Relaxed crystal structures

K2TeI6 (P21/c), relaxed in PBE:
{"group": "P2_1/n", "cell": {"a": 8.224, "b": 8.594, "c": 11.611, "beta": 90.19}, "sites": [["Te", "2a", 0, 0, 0], ["K", "4e", 0.9777, 0.4145, 0.2535], ["I", "4e", 0.0892, 0.0076, 0.2489], ["I", "4e", 0.1885, 0.2919, 0.961], ["I", "4e", 0.2947, 0.8086, 0.95]]}

K2ZnTe2 (Ibam), relaxed in PBE:
{"group": "Ibam", "cell": {"a": 7.365, "b": 14.18, "c": 7.041}, "sites": [["Zn", "4a", 0, 0, 0.25], ["K", "8j", 0.1829, 0.3594, 0], ["Te", "8j", 0.1932, 0.1068, 0]]}

K2HgTe2 (Ibam), relaxed in PBE:
{"group": "Ibam", "cell": {"a": 7.435, "b": 14.343, "c": 7.546}, "sites": [["Hg", "4a", 0, 0, 0.25], ["K", "8j", 0.1884, 0.3617, 0], ["Te", "8j", 0.2057, 0.1129, 0]]}

K2CdTe2 (Ibam), relaxed in PBE:
{"group": "Ibam", "cell": {"a": 7.591, "b": 14.32, "c": 7.304}, "sites": [["Cd", "4a", 0, 0, 0.25], ["K", "8j", 0.1783, 0.36, 0], ["Te", "8j", 0.2067, 0.112, 0]]}

K4ZrTe4 (P-421c), relaxed in PBE:
{"group": "P-42_1c", "cell": {"a": 9.589, "c": 8.59}, "sites": [["Zr", "2a", 0, 0, 0], ["K", "8e", 0.1997, 0.5856, 0.0348], ["Te", "8e", 0.086, 0.226, 0.1766]]}

K3TaTe4 (R3c), relaxed in PBE:
{"group": "R3c", "cell": {"a": 12.626, "c": 14.184}, "sites": [["Ta", "6a", 0, 0, 0], ["Te", "6a", 0, 0, 0.1842], ["Te", "18b", 0.2269, 0.1428, 0.9411], ["K", "18b", 0.3242, 0.1169, 0.1789]]}

KInTe2 (I-42d), relaxed in PBE:
{"group": "I-42d", "cell": {"a": 8.12, "c": 10.378}, "sites": [["In", "4a", 0, 0, 0], ["K", "4b", 0, 0, 0.5], ["Te", "8d", 0.1822, 0.25, 0.125]]}
